Relaxed structures: Imma SiB3(100) on F-43m LiAlGe(110)

1 cell of SiB3(100) on 3 of LiAlGe(110), with [001] along [001]; the film is strained by +0.7% and −4.0% in the plane and +0.8% along its normal. The learned potential PET-MAD placed the film on the substrate, for up to three pairs of terminations. DFT then relaxed up to 6 Å on each side of the interface, with the rest of the substrate held and the rest of the film rigid, and the same atoms of each slab alone.

The interface (33 Al, 144 B, 33 Ge, 33 Li and 48 Si atoms), relaxed in r2SCAN+rVV10:
291
Lattice="0 5.9513 0 -12.6245 0 0 0 0 60.48" pbc="T T F"
Li -8.417 5.789 6.506
Li -4.209 5.789 6.506
Li -0.001 5.789 6.506
Ge -10.521 1.437 6.728
Ge -6.313 1.437 6.728
Ge -2.105 1.437 6.728
Al -8.417 2.587 7.287
Al -4.209 2.587 7.287
Al -0.001 2.587 7.287
Al -10.52 0.063 8.872
Al -6.312 0.063 8.872
Al -2.104 0.063 8.872
Ge -8.416 4.513 8.913
Ge -4.208 4.513 8.913
Ge 0 4.513 8.913
Li -10.52 3.006 8.972
Li -6.312 3.006 8.972
Li -2.104 3.006 8.972
Al -8.416 2.965 11.03
Al -4.208 2.965 11.03
Al 0 2.965 11.03
Li -8.416 5.945 11.039
Li -4.208 5.945 11.039
Li 0.001 5.945 11.039
Ge -10.52 1.478 11.057
Ge -6.312 1.478 11.057
Ge -2.104 1.478 11.057
Al -10.521 0 13.14
Al -6.312 0 13.14
Al -2.104 0 13.14
Li -10.521 2.976 13.14
Li -6.312 2.976 13.14
Li -2.104 2.976 13.14
Ge -8.416 4.463 13.14
Ge -4.208 4.463 13.14
Ge 0 4.463 13.14
Li -8.416 0 15.244
Li -4.208 0 15.244
Li 0 0 15.244
Ge -10.521 1.488 15.244
Ge -6.312 1.488 15.244
Ge -2.104 1.488 15.244
Al -8.416 2.976 15.244
Al -4.208 2.976 15.244
Al 0 2.976 15.244
Al -10.521 0 17.348
Al -6.312 0 17.348
Al -2.104 0 17.348
Li -10.521 2.976 17.348
Li -6.312 2.976 17.348
Li -2.104 2.976 17.348
Ge -8.416 4.463 17.348
Ge -4.208 4.463 17.348
Ge 0 4.463 17.348
Li -8.416 0 19.452
Li -4.208 0 19.452
Li 0 0 19.452
Ge -10.521 1.488 19.452
Ge -6.312 1.488 19.452
Ge -2.104 1.488 19.452
Al -8.416 2.976 19.452
Al -4.208 2.976 19.452
Al 0 2.976 19.452
Al -10.521 0 21.556
Al -6.312 0 21.556
Al -2.104 0 21.556
Li -10.521 2.976 21.556
Li -6.312 2.976 21.556
Li -2.104 2.976 21.556
Ge -8.416 4.463 21.556
Ge -4.208 4.463 21.556
Ge 0 4.463 21.556
Ge -10.522 1.501 23.63
Al -4.21 2.942 23.635
Li -8.418 0.008 23.658
Li -0.001 0.008 23.658
Ge -6.304 1.467 23.669
Ge -2.115 1.467 23.669
Al -8.418 2.977 23.66
Al -0.001 2.977 23.66
Li -4.21 5.904 23.691
Li -10.523 3.063 25.666
Ge -4.211 4.328 25.748
Al -10.523 0.111 25.761
Li -6.384 2.903 25.779
Li -2.038 2.904 25.778
Ge -12.603 4.495 25.756
Ge -8.444 4.494 25.756
Al -6.339 5.885 25.782
Al -2.082 5.885 25.782
Li -4.211 0.003 27.674
Li -12.529 0.032 27.837
Li -8.521 0.031 27.838
Ge -10.524 1.868 27.843
Ge -6.419 1.38 27.923
Ge -2.005 1.381 27.923
Al -4.212 2.773 27.858
Al -8.159 3.174 27.957
Al -0.266 3.175 27.957
Si -10.526 0.326 29.627
B -7.175 0.282 29.696
B -1.252 0.284 29.695
B -7.509 4.433 29.671
Si -4.214 4.36 29.673
B -0.919 4.434 29.671
B -5.931 5.167 30.313
B -2.497 5.169 30.311
B -12.273 5.511 30.279
B -8.78 5.509 30.278
B -6.335 0.686 31.182
B -2.093 0.687 31.182
B -8.106 0.864 31.183
B -0.322 0.865 31.183
B -6.634 3.878 31.198
B -1.795 3.88 31.197
B -8.399 4.049 31.16
B -0.031 4.05 31.161
Si -11.668 2.373 31.265
Si -9.386 2.371 31.261
Si -5.362 2.365 31.269
Si -3.068 2.367 31.265
B -5.975 5.249 32.135
B -2.455 5.25 32.134
B -12.275 5.443 32.116
B -8.779 5.442 32.115
B -7.312 0.338 32.657
B -1.117 0.339 32.657
B -7.448 4.4 32.655
B -0.982 4.401 32.656
Si -4.214 4.952 33.15
Si -10.527 5.754 33.136
Si -10.527 2.081 33.521
Si -4.215 2.672 33.521
B -7.351 1.433 33.96
B -1.083 1.433 33.961
B -7.402 3.307 33.96
B -1.024 3.307 33.961
B -12.263 2.36 34.516
B -8.79 2.356 34.516
B -5.959 2.385 34.51
B -2.473 2.379 34.508
B -8.251 0.981 35.429
B -6.473 1.028 35.431
B -1.976 1.017 35.429
B -0.193 0.996 35.43
B -8.267 3.713 35.429
B -1.923 3.739 35.429
B -0.143 3.724 35.429
B -6.492 3.76 35.428
Si -11.711 5.336 35.425
Si -9.346 5.307 35.429
Si -5.395 5.385 35.426
Si -3.028 5.352 35.43
B -12.263 2.364 36.358
B -8.787 2.357 36.358
B -5.957 2.386 36.358
B -2.483 2.374 36.359
B -7.359 1.434 36.896
B -1.074 1.436 36.895
B -7.383 3.311 36.894
B -1.044 3.304 36.895
Si -10.524 2.034 37.37
Si -4.222 2.717 37.368
Si -4.211 5.01 37.702
Si -10.532 5.692 37.699
B -7.355 0.33 38.174
B -1.071 0.333 38.173
B -7.385 4.411 38.176
B -1.046 4.407 38.175
B -5.948 5.338 38.713
B -2.475 5.333 38.71
B -12.267 5.357 38.712
B -8.793 5.351 38.708
B -6.455 0.749 39.64
B -1.955 0.738 39.639
B -8.235 0.764 39.64
B -0.18 0.785 39.639
Si -3.034 2.332 39.639
Si -11.707 2.409 39.637
Si -9.34 2.377 39.641
Si -5.399 2.361 39.635
B -8.288 3.993 39.639
B -6.505 3.972 39.641
B -1.939 3.957 39.639
B -0.161 4.003 39.641
B -8.795 5.35 40.569
B -5.95 5.34 40.569
B -2.474 5.332 40.568
B -12.269 5.361 40.568
B -7.356 0.329 41.105
B -1.071 0.335 41.105
B -7.386 4.412 41.105
B -1.047 4.41 41.106
Si -4.211 5.01 41.58
Si -10.534 5.692 41.578
Si -10.523 2.034 41.912
Si -4.22 2.717 41.909
B -7.358 1.431 42.386
B -1.073 1.435 42.386
B -7.383 3.309 42.383
B -1.042 3.305 42.384
B -12.26 2.363 42.923
B -8.787 2.358 42.921
B -5.954 2.382 42.922
B -2.481 2.375 42.918
B -8.251 0.981 43.85
B -1.976 1.017 43.85
B -8.267 3.713 43.849
B -6.492 3.76 43.849
Si -11.711 5.336 43.846
Si -9.346 5.307 43.849
Si -5.395 5.385 43.847
B -6.473 1.028 43.851
B -0.193 0.996 43.851
B -1.923 3.739 43.85
B -0.143 3.724 43.85
Si -3.028 5.352 43.851
B -12.263 2.364 44.779
B -8.787 2.357 44.779
B -5.957 2.386 44.778
B -2.483 2.374 44.78
B -7.359 1.434 45.316
B -1.074 1.436 45.315
B -7.383 3.311 45.315
B -1.044 3.304 45.315
Si -10.524 2.034 45.791
Si -4.222 2.717 45.789
Si -4.211 5.01 46.123
Si -10.532 5.692 46.119
B -7.355 0.33 46.594
B -1.071 0.333 46.594
B -7.385 4.411 46.597
B -1.046 4.407 46.596
B -5.948 5.338 47.133
B -2.475 5.333 47.131
B -12.267 5.357 47.132
B -8.793 5.351 47.129
B -6.455 0.749 48.06
B -1.955 0.738 48.06
B -8.235 0.764 48.06
B -0.18 0.785 48.059
Si -3.034 2.332 48.06
Si -11.707 2.409 48.057
Si -9.34 2.377 48.061
Si -5.399 2.361 48.056
B -8.288 3.993 48.06
B -6.505 3.972 48.061
B -1.939 3.957 48.06
B -0.161 4.003 48.062
B -5.955 5.337 48.978
B -2.475 5.333 48.976
B -12.269 5.36 48.977
B -8.789 5.353 48.978
B -7.349 0.332 49.523
B -1.077 0.334 49.523
B -7.392 4.407 49.526
B -1.041 4.41 49.525
Si -4.214 5.003 49.955
Si -10.528 5.691 49.957
Si -10.527 2.03 50.282
Si -4.217 2.712 50.279
B -7.326 1.439 50.814
B -1.103 1.443 50.813
B -7.414 3.298 50.816
B -1.017 3.304 50.815
B -12.256 2.334 51.332
B -8.8 2.326 51.33
B -5.941 2.409 51.332
B -2.49 2.41 51.326
B -8.19 0.926 52.247
B -0.241 0.935 52.249
Si -5.344 5.324 52.247
Si -3.093 5.328 52.232
Si -11.658 5.367 52.244
Si -9.399 5.362 52.233
B -6.362 1.007 52.281
B -2.071 1.008 52.278
B -8.381 3.725 52.287
B -0.056 3.733 52.288
B -6.549 3.804 52.258
B -1.888 3.807 52.251
B -12.219 2.271 53.174
B -8.846 2.26 53.168
B -5.9 2.465 53.173
B -2.542 2.469 53.165
B -7.313 1.568 53.567
B -1.124 1.573 53.567
B -7.431 3.165 53.578
B -1.008 3.17 53.575
Si -10.535 1.488 53.983
Si -4.222 3.208 54.032

The strained slab of Imma SiB3(100) alone (144 B and 48 Si atoms), relaxed in r2SCAN+rVV10:
192
Lattice="0 5.9513 0 -12.6245 0 0 0 0 38.4" pbc="T T F"
Si -10.531 0.1 6.745
Si -4.218 4.636 6.736
B -7.326 0.187 7.336
B -1.11 0.184 7.335
B -7.422 4.541 7.334
B -1.014 4.538 7.335
B -5.897 5.281 7.754
B -2.539 5.278 7.755
B -12.21 5.395 7.755
B -8.851 5.399 7.756
B -8.22 0.817 8.662
B -6.402 0.758 8.655
B -2.032 0.755 8.655
B -0.213 0.814 8.66
Si -11.639 2.358 8.664
Si -9.419 2.361 8.671
Si -5.326 2.364 8.666
Si -3.107 2.361 8.671
B -6.525 3.91 8.658
B -1.91 3.907 8.66
B -8.345 3.969 8.652
B -0.09 3.965 8.653
B -5.945 5.314 9.609
B -2.489 5.313 9.61
B -12.257 5.359 9.609
B -8.8 5.362 9.61
B -7.345 0.314 10.115
B -1.087 0.313 10.115
B -7.399 4.409 10.114
B -1.034 4.407 10.115
Si -4.216 4.982 10.629
Si -10.529 5.692 10.629
Si -10.528 2.041 10.961
Si -4.217 2.681 10.962
B -7.36 1.426 11.417
B -1.075 1.425 11.417
B -7.384 3.295 11.415
B -1.044 3.294 11.416
B -8.793 2.348 11.963
B -12.262 2.351 11.962
B -5.951 2.375 11.963
B -2.483 2.369 11.961
B -8.252 0.972 12.884
B -6.474 1.018 12.886
B -1.977 1.008 12.884
B -0.194 0.987 12.885
B -8.268 3.704 12.884
B -1.924 3.73 12.885
B -0.144 3.715 12.885
B -6.493 3.751 12.883
Si -11.712 5.327 12.88
Si -9.348 5.298 12.884
Si -3.029 5.343 12.886
Si -5.396 5.376 12.881
B -8.788 2.347 13.813
B -12.264 2.355 13.813
B -5.958 2.377 13.813
B -2.484 2.365 13.814
B -1.075 1.427 14.35
B -7.384 3.302 14.349
B -1.045 3.295 14.35
B -7.361 1.425 14.351
Si -10.525 2.025 14.825
Si -4.223 2.708 14.823
Si -4.212 5 15.157
Si -10.534 5.683 15.154
B -7.356 0.32 15.629
B -1.072 0.324 15.628
B -7.386 4.402 15.631
B -1.047 4.397 15.63
B -12.268 5.348 16.167
B -8.795 5.342 16.163
B -5.949 5.329 16.168
B -2.476 5.324 16.165
B -6.457 0.739 17.095
B -1.956 0.729 17.094
B -8.236 0.755 17.095
B -0.181 0.775 17.094
Si -3.035 2.322 17.094
Si -11.708 2.4 17.092
Si -9.341 2.368 17.096
Si -5.4 2.351 17.09
B -1.94 3.948 17.094
B -8.289 3.983 17.095
B -6.507 3.963 17.096
B -0.162 3.994 17.096
B -8.797 5.341 18.024
B -5.951 5.331 18.024
B -2.475 5.323 18.023
B -12.271 5.352 18.023
B -7.357 0.32 18.56
B -1.072 0.326 18.56
B -7.388 4.403 18.56
B -1.048 4.401 18.561
Si -4.212 5.001 19.035
Si -10.535 5.683 19.034
Si -10.524 2.025 19.367
Si -4.221 2.708 19.364
B -7.36 1.422 19.841
B -1.074 1.426 19.842
B -7.384 3.3 19.838
B -1.044 3.296 19.839
B -8.788 2.349 20.376
B -12.262 2.354 20.378
B -5.955 2.373 20.377
B -2.482 2.366 20.373
B -8.252 0.972 21.305
B -6.474 1.018 21.306
B -1.977 1.008 21.305
B -0.194 0.987 21.306
B -8.268 3.704 21.304
B -1.924 3.73 21.305
B -0.144 3.715 21.305
B -6.493 3.751 21.304
Si -11.712 5.327 21.301
Si -9.348 5.298 21.305
Si -3.029 5.343 21.306
Si -5.396 5.376 21.302
B -8.788 2.347 22.234
B -12.264 2.355 22.234
B -5.958 2.377 22.233
B -2.484 2.365 22.235
B -7.361 1.425 22.772
B -1.075 1.427 22.77
B -7.384 3.302 22.77
B -1.045 3.295 22.77
Si -10.525 2.025 23.246
Si -4.223 2.708 23.244
Si -4.212 5 23.578
Si -10.534 5.683 23.574
B -7.356 0.32 24.049
B -1.072 0.324 24.049
B -7.386 4.402 24.052
B -1.047 4.397 24.051
B -12.268 5.348 24.587
B -8.795 5.342 24.584
B -5.949 5.329 24.588
B -2.476 5.324 24.586
B -6.457 0.739 25.515
B -1.956 0.729 25.515
B -8.236 0.755 25.515
B -0.181 0.775 25.514
Si -3.035 2.322 25.515
Si -11.708 2.4 25.512
Si -9.341 2.368 25.516
Si -5.4 2.351 25.511
B -1.94 3.948 25.515
B -8.289 3.983 25.515
B -6.507 3.963 25.516
B -0.162 3.994 25.517
B -8.79 5.343 26.433
B -5.956 5.328 26.433
B -2.476 5.324 26.431
B -12.27 5.351 26.432
B -7.351 0.322 26.978
B -1.078 0.325 26.978
B -7.394 4.398 26.981
B -1.042 4.401 26.98
Si -4.215 4.994 27.411
Si -10.53 5.682 27.412
Si -10.529 2.021 27.737
Si -4.218 2.703 27.734
B -7.327 1.43 28.269
B -1.104 1.434 28.268
B -7.415 3.289 28.271
B -1.018 3.294 28.27
B -12.257 2.325 28.787
B -8.801 2.317 28.785
B -5.942 2.399 28.787
B -2.491 2.401 28.781
B -8.191 0.917 29.702
B -0.243 0.925 29.704
B -6.363 0.998 29.736
B -2.073 0.999 29.733
B -8.382 3.716 29.742
B -0.057 3.723 29.743
B -6.55 3.795 29.713
B -1.889 3.798 29.706
Si -5.346 5.315 29.702
Si -3.095 5.319 29.687
Si -11.66 5.358 29.699
Si -9.401 5.353 29.688
B -12.22 2.262 30.629
B -8.847 2.251 30.623
B -5.901 2.456 30.628
B -2.543 2.46 30.62
B -7.314 1.559 31.022
B -1.125 1.564 31.022
B -7.432 3.156 31.034
B -1.009 3.161 31.03
Si -10.536 1.479 31.438
Si -4.223 3.198 31.487

The interface (33 Al, 144 B, 33 Ge, 33 Li and 48 Si atoms), relaxed in r2SCAN+rVV10:
291
Lattice="0 5.9513 0 -12.6245 0 0 0 0 61.44" pbc="T T F"
Li -8.417 5.789 6.773
Li -4.209 5.789 6.773
Li -0.001 5.789 6.773
Ge -10.521 1.437 6.994
Ge -6.313 1.437 6.994
Ge -2.105 1.437 6.994
Al -8.417 2.587 7.553
Al -4.209 2.587 7.553
Al -0.001 2.587 7.553
Al -10.52 0.063 9.138
Al -6.312 0.063 9.138
Al -2.104 0.063 9.138
Li -10.52 3.006 9.238
Li -6.312 3.006 9.238
Li -2.104 3.006 9.238
Ge -8.416 4.513 9.18
Ge -4.208 4.513 9.18
Ge 0 4.513 9.18
Ge -10.52 1.478 11.323
Ge -6.312 1.478 11.323
Ge -2.104 1.478 11.323
Al -8.416 2.965 11.296
Al -4.208 2.965 11.296
Al 0 2.965 11.296
Li -8.416 5.945 11.306
Li -4.208 5.945 11.306
Li 0.001 5.945 11.306
Al -10.521 0 13.406
Al -6.312 0 13.406
Al -2.104 0 13.406
Li -10.521 2.976 13.406
Li -6.312 2.976 13.406
Li -2.104 2.976 13.406
Ge -8.416 4.463 13.406
Ge -4.208 4.463 13.406
Ge 0 4.463 13.406
Li -8.416 0 15.51
Li -4.208 0 15.51
Li 0 0 15.51
Ge -10.521 1.488 15.51
Ge -6.312 1.488 15.51
Ge -2.104 1.488 15.51
Al -8.416 2.976 15.51
Al -4.208 2.976 15.51
Al 0 2.976 15.51
Al -10.521 0 17.614
Al -6.312 0 17.614
Al -2.104 0 17.614
Li -10.521 2.976 17.614
Li -6.312 2.976 17.614
Li -2.104 2.976 17.614
Ge -8.416 4.463 17.614
Ge -4.208 4.463 17.614
Ge 0 4.463 17.614
Li -8.416 0 19.718
Li -4.208 0 19.718
Li 0 0 19.718
Ge -10.521 1.488 19.718
Ge -6.312 1.488 19.718
Ge -2.104 1.488 19.718
Al -8.416 2.976 19.718
Al -4.208 2.976 19.718
Al 0 2.976 19.718
Al -10.521 0 21.822
Al -6.312 0 21.822
Al -2.104 0 21.822
Li -10.521 2.976 21.822
Li -6.312 2.976 21.822
Li -2.104 2.976 21.822
Ge -8.416 4.463 21.822
Ge -4.208 4.463 21.822
Ge 0 4.463 21.822
Li -8.392 0.029 23.891
Li -0.027 0.028 23.893
Ge -10.522 1.518 23.86
Al -8.391 2.979 23.921
Al -0.028 2.98 23.923
Ge -6.292 1.468 23.95
Ge -2.127 1.469 23.951
Al -4.21 2.968 23.996
Li -4.21 5.901 24.001
Al -10.519 0.01 25.855
Li -10.518 3.024 25.909
Li -6.284 2.948 26.036
Li -2.14 2.947 26.036
Ge -12.602 4.526 25.996
Ge -8.441 4.526 25.993
Al -6.295 5.865 26.059
Al -2.125 5.864 26.06
Ge -4.21 4.389 26.25
Ge -10.56 1.459 27.894
Al -8.169 3.098 28.024
Al -0.258 3.083 28.019
Ge -6.318 1.407 28.107
Ge -2.115 1.405 28.112
Li -4.216 5.708 28.533
Al -4.218 2.714 28.841
Li -7.938 5.636 28.903
Li -0.487 5.63 28.891
Si -10.524 5.483 29.404
Si -10.521 3.083 29.665
B -7.308 1.881 30.016
B -1.115 1.876 30.015
B -7.391 3.659 29.976
B -1.03 3.654 29.974
B -5.918 2.794 30.527
B -2.504 2.788 30.526
B -12.257 2.763 30.611
B -8.789 2.767 30.611
B -6.439 4.181 31.406
B -1.986 4.177 31.404
Si -11.731 5.74 31.415
Si -9.316 5.744 31.411
Si -5.322 5.76 31.435
Si -3.102 5.757 31.432
B -8.219 1.376 31.452
B -6.426 1.404 31.451
B -1.997 1.4 31.451
B -0.204 1.373 31.452
B -8.213 4.145 31.464
B -0.211 4.142 31.463
B -12.306 2.752 32.402
B -8.744 2.755 32.402
B -5.912 2.805 32.363
B -2.511 2.801 32.362
B -7.33 1.84 32.913
B -1.094 1.837 32.913
B -7.319 3.723 32.907
B -1.106 3.72 32.906
Si -4.212 2.435 33.395
Si -10.524 3.096 33.382
Si -4.213 0.128 33.737
Si -10.527 5.41 33.717
B -7.364 0.738 34.203
B -1.065 0.737 34.204
B -7.344 4.824 34.2
B -1.078 4.822 34.199
B -12.266 5.744 34.73
B -8.786 5.75 34.728
B -5.939 5.763 34.751
B -2.486 5.767 34.751
B -0.159 1.147 35.668
B -8.286 1.158 35.666
B -6.504 1.179 35.667
B -1.937 1.194 35.666
Si -11.705 2.742 35.663
Si -9.339 2.774 35.667
Si -5.397 2.79 35.662
Si -3.033 2.819 35.666
B -8.234 4.387 35.666
B -6.454 4.402 35.666
B -1.953 4.413 35.666
B -0.178 4.366 35.665
B -12.268 5.741 36.594
B -8.794 5.752 36.596
B -5.949 5.762 36.595
B -2.473 5.77 36.595
B -7.385 0.739 37.132
B -1.045 0.741 37.133
B -7.354 4.822 37.132
B -1.069 4.816 37.131
Si -4.21 0.141 37.607
Si -10.532 5.41 37.605
Si -4.218 2.434 37.935
Si -10.522 3.117 37.939
B -7.381 1.842 38.41
B -1.041 1.846 38.41
B -7.357 3.72 38.412
B -1.071 3.715 38.413
B -12.259 2.788 38.95
B -8.785 2.793 38.947
B -5.953 2.769 38.949
B -2.479 2.775 38.945
B -8.266 1.438 39.876
B -6.49 1.391 39.876
B -1.921 1.411 39.877
B -0.142 1.427 39.877
B -6.471 4.123 39.878
B -1.974 4.134 39.876
B -8.249 4.169 39.876
B -0.192 4.154 39.877
Si -5.393 5.717 39.873
Si -3.026 5.75 39.878
Si -11.709 5.766 39.872
Si -9.345 5.795 39.876
B -12.261 2.787 40.805
B -8.785 2.794 40.805
B -5.955 2.765 40.805
B -2.481 2.776 40.806
B -7.381 1.84 41.342
B -1.042 1.846 41.342
B -7.358 3.716 41.343
B -1.073 3.714 41.342
Si -4.22 2.434 41.815
Si -10.522 3.116 41.817
Si -4.209 0.141 42.149
Si -10.531 5.41 42.146
B -7.383 0.74 42.623
B -1.044 0.744 42.623
B -7.353 4.821 42.621
B -1.069 4.818 42.62
B -12.265 5.745 43.159
B -8.792 5.751 43.155
B -5.946 5.764 43.16
B -2.473 5.769 43.157
B -0.159 1.147 44.088
B -8.286 1.158 44.087
B -6.504 1.179 44.088
B -1.937 1.194 44.087
Si -11.705 2.742 44.084
Si -9.339 2.774 44.088
Si -5.397 2.79 44.082
Si -3.033 2.819 44.086
B -8.234 4.387 44.087
B -6.454 4.402 44.087
B -1.953 4.413 44.086
B -0.178 4.366 44.086
B -12.268 5.741 45.015
B -8.794 5.752 45.017
B -5.949 5.762 45.016
B -2.473 5.77 45.015
B -7.385 0.739 45.552
B -1.045 0.741 45.553
B -7.354 4.822 45.552
B -1.069 4.816 45.552
Si -4.21 0.141 46.028
Si -10.532 5.41 46.026
Si -4.218 2.434 46.356
Si -10.522 3.117 46.359
B -7.381 1.842 46.83
B -1.041 1.846 46.831
B -7.357 3.72 46.833
B -1.071 3.715 46.834
B -12.259 2.788 47.37
B -8.785 2.793 47.368
B -5.953 2.769 47.369
B -2.479 2.775 47.365
B -8.266 1.438 48.297
B -6.49 1.391 48.296
B -1.921 1.411 48.297
B -0.142 1.427 48.297
B -6.471 4.123 48.298
B -1.974 4.134 48.297
B -8.249 4.169 48.297
B -0.192 4.154 48.298
Si -5.393 5.717 48.294
Si -3.026 5.75 48.298
Si -11.709 5.766 48.293
Si -9.345 5.795 48.297
B -12.263 2.787 49.203
B -8.789 2.792 49.2
B -5.942 2.767 49.231
B -2.489 2.773 49.227
B -7.382 1.844 49.75
B -1.043 1.844 49.75
B -7.358 3.709 49.762
B -1.074 3.71 49.761
Si -10.526 3.096 50.178
Si -4.211 2.458 50.299
Si -10.531 5.4 50.488
Si -4.216 0.14 50.572
B -7.409 0.729 51.022
B -1.022 0.729 51.024
B -7.372 4.817 51.046
B -1.06 4.817 51.047
B -12.217 5.741 51.541
B -8.841 5.744 51.532
B -5.975 5.768 51.598
B -2.46 5.769 51.596
B -8.369 1.211 52.441
B -0.068 1.208 52.447
B -6.553 1.24 52.467
B -1.886 1.242 52.465
Si -11.621 2.785 52.454
Si -9.443 2.785 52.45
B -8.305 4.345 52.489
B -0.134 4.343 52.495
B -6.486 4.391 52.533
B -1.955 4.39 52.53
Si -3.027 2.796 52.649
Si -5.424 2.796 52.69
B -12.247 5.754 53.315
B -8.82 5.756 53.308
B -5.963 5.812 53.445
B -2.479 5.814 53.441
B -7.476 0.637 53.761
B -0.967 0.638 53.763
B -7.447 4.984 53.826
B -0.997 4.984 53.824
Si -4.22 0.5 54.21
Si -4.217 2.733 54.721

The strained slab of Imma SiB3(100) alone (144 B and 48 Si atoms), relaxed in r2SCAN+rVV10:
192
Lattice="0 5.9513 0 -12.6245 0 0 0 0 40.32" pbc="T T F"
Si -10.5 5.714 7.352
Si -10.536 3.467 7.96
B -7.342 2.013 8.299
B -1.119 2.015 8.292
B -7.311 3.606 8.334
B -1.151 3.607 8.327
B -12.278 2.827 8.706
B -8.805 2.825 8.724
B -6.037 2.779 8.827
B -2.42 2.778 8.833
Si -11.749 5.768 9.316
Si -9.364 5.769 9.443
B -8.282 1.396 9.613
B -6.468 1.356 9.634
B -1.982 1.356 9.636
B -0.169 1.399 9.599
B -0.232 4.216 9.642
B -8.221 4.217 9.657
B -6.406 4.19 9.673
B -2.045 4.188 9.675
Si -5.313 5.76 9.665
Si -3.136 5.759 9.671
B -12.294 2.793 10.54
B -8.77 2.79 10.555
B -5.914 2.769 10.601
B -2.527 2.769 10.607
B -7.383 1.848 11.086
B -1.053 1.848 11.081
B -7.349 3.702 11.104
B -1.089 3.703 11.1
Si -10.533 3.165 11.532
Si -4.221 2.406 11.633
Si -10.522 5.475 11.834
Si -4.215 0.107 11.947
B -7.385 0.734 12.379
B -1.048 0.735 12.377
B -7.356 4.824 12.386
B -1.069 4.824 12.383
B -12.25 5.744 12.9
B -8.805 5.747 12.905
B -5.948 5.763 12.931
B -2.481 5.767 12.932
B -0.16 1.148 13.847
B -8.287 1.158 13.845
B -6.505 1.179 13.847
B -1.938 1.194 13.845
Si -11.706 2.742 13.843
Si -9.34 2.774 13.847
Si -5.398 2.79 13.841
Si -3.034 2.819 13.845
B -8.235 4.387 13.846
B -6.455 4.402 13.846
B -1.954 4.413 13.845
B -0.179 4.366 13.845
B -12.269 5.741 14.774
B -8.795 5.752 14.775
B -5.949 5.762 14.775
B -2.474 5.77 14.774
B -7.386 0.739 15.311
B -1.046 0.741 15.312
B -7.355 4.822 15.311
B -1.07 4.816 15.311
Si -4.211 0.141 15.786
Si -10.533 5.41 15.785
Si -4.22 2.434 16.115
Si -10.523 3.117 16.118
B -7.382 1.842 16.589
B -1.042 1.846 16.59
B -7.358 3.72 16.592
B -1.072 3.716 16.593
B -12.26 2.788 17.129
B -8.786 2.793 17.127
B -5.954 2.769 17.128
B -2.481 2.776 17.124
B -8.267 1.438 18.055
B -6.492 1.391 18.055
B -1.922 1.412 18.056
B -0.142 1.427 18.056
B -6.472 4.123 18.057
B -1.975 4.134 18.056
B -8.25 4.17 18.056
B -0.193 4.155 18.057
Si -5.394 5.717 18.053
Si -3.027 5.75 18.057
Si -11.71 5.766 18.052
Si -9.346 5.795 18.055
B -12.262 2.787 18.985
B -8.786 2.794 18.985
B -5.956 2.765 18.984
B -2.482 2.777 18.986
B -7.382 1.84 19.521
B -1.043 1.847 19.521
B -7.359 3.717 19.523
B -1.073 3.714 19.521
Si -4.221 2.434 19.995
Si -10.523 3.117 19.997
Si -4.21 0.141 20.329
Si -10.532 5.41 20.325
B -7.384 0.74 20.803
B -1.045 0.744 20.802
B -7.354 4.822 20.8
B -1.07 4.818 20.8
B -12.266 5.745 21.338
B -8.793 5.751 21.335
B -5.947 5.764 21.339
B -2.474 5.769 21.337
B -0.16 1.148 22.268
B -8.287 1.158 22.266
B -6.505 1.179 22.267
B -1.938 1.194 22.266
Si -11.706 2.742 22.263
Si -9.34 2.774 22.267
Si -5.398 2.79 22.262
Si -3.034 2.819 22.266
B -8.235 4.387 22.267
B -6.455 4.402 22.267
B -1.954 4.413 22.266
B -0.179 4.366 22.265
B -12.269 5.741 23.195
B -8.795 5.752 23.196
B -5.949 5.762 23.195
B -2.474 5.77 23.195
B -7.386 0.739 23.732
B -1.046 0.741 23.733
B -7.355 4.822 23.732
B -1.07 4.816 23.731
Si -4.211 0.141 24.207
Si -10.533 5.41 24.205
Si -4.22 2.434 24.535
Si -10.523 3.117 24.539
B -7.382 1.842 25.01
B -1.042 1.846 25.011
B -7.358 3.72 25.012
B -1.072 3.716 25.013
B -12.26 2.788 25.55
B -8.786 2.793 25.547
B -5.954 2.769 25.549
B -2.481 2.776 25.545
B -8.267 1.438 26.476
B -6.492 1.391 26.476
B -1.922 1.412 26.477
B -0.142 1.427 26.477
B -6.472 4.123 26.478
B -1.975 4.134 26.476
B -8.25 4.17 26.476
B -0.193 4.155 26.477
Si -5.394 5.717 26.474
Si -3.027 5.75 26.478
Si -11.71 5.766 26.472
Si -9.346 5.795 26.476
B -12.264 2.787 27.383
B -8.79 2.792 27.38
B -5.943 2.767 27.41
B -2.49 2.773 27.407
B -7.383 1.844 27.93
B -1.044 1.844 27.93
B -7.359 3.71 27.941
B -1.075 3.71 27.941
Si -10.527 3.096 28.358
Si -4.212 2.458 28.478
Si -10.532 5.4 28.668
Si -4.218 0.14 28.751
B -7.41 0.729 29.202
B -1.023 0.729 29.204
B -7.373 4.818 29.225
B -1.061 4.818 29.227
B -12.218 5.741 29.72
B -8.842 5.744 29.712
B -5.976 5.769 29.778
B -2.461 5.769 29.776
B -8.37 1.211 30.621
B -6.554 1.241 30.646
B -1.887 1.242 30.645
B -0.069 1.208 30.626
Si -11.622 2.785 30.633
Si -9.444 2.785 30.63
B -8.306 4.345 30.668
B -0.135 4.343 30.675
B -6.487 4.391 30.713
B -1.956 4.39 30.71
Si -3.028 2.796 30.828
Si -5.425 2.797 30.869
B -12.248 5.754 31.494
B -8.821 5.756 31.487
B -5.964 5.812 31.625
B -2.48 5.814 31.62
B -7.477 0.637 31.941
B -0.968 0.638 31.943
B -7.448 4.984 32.006
B -0.998 4.984 32.003
Si -4.221 0.5 32.39
Si -4.218 2.734 32.901
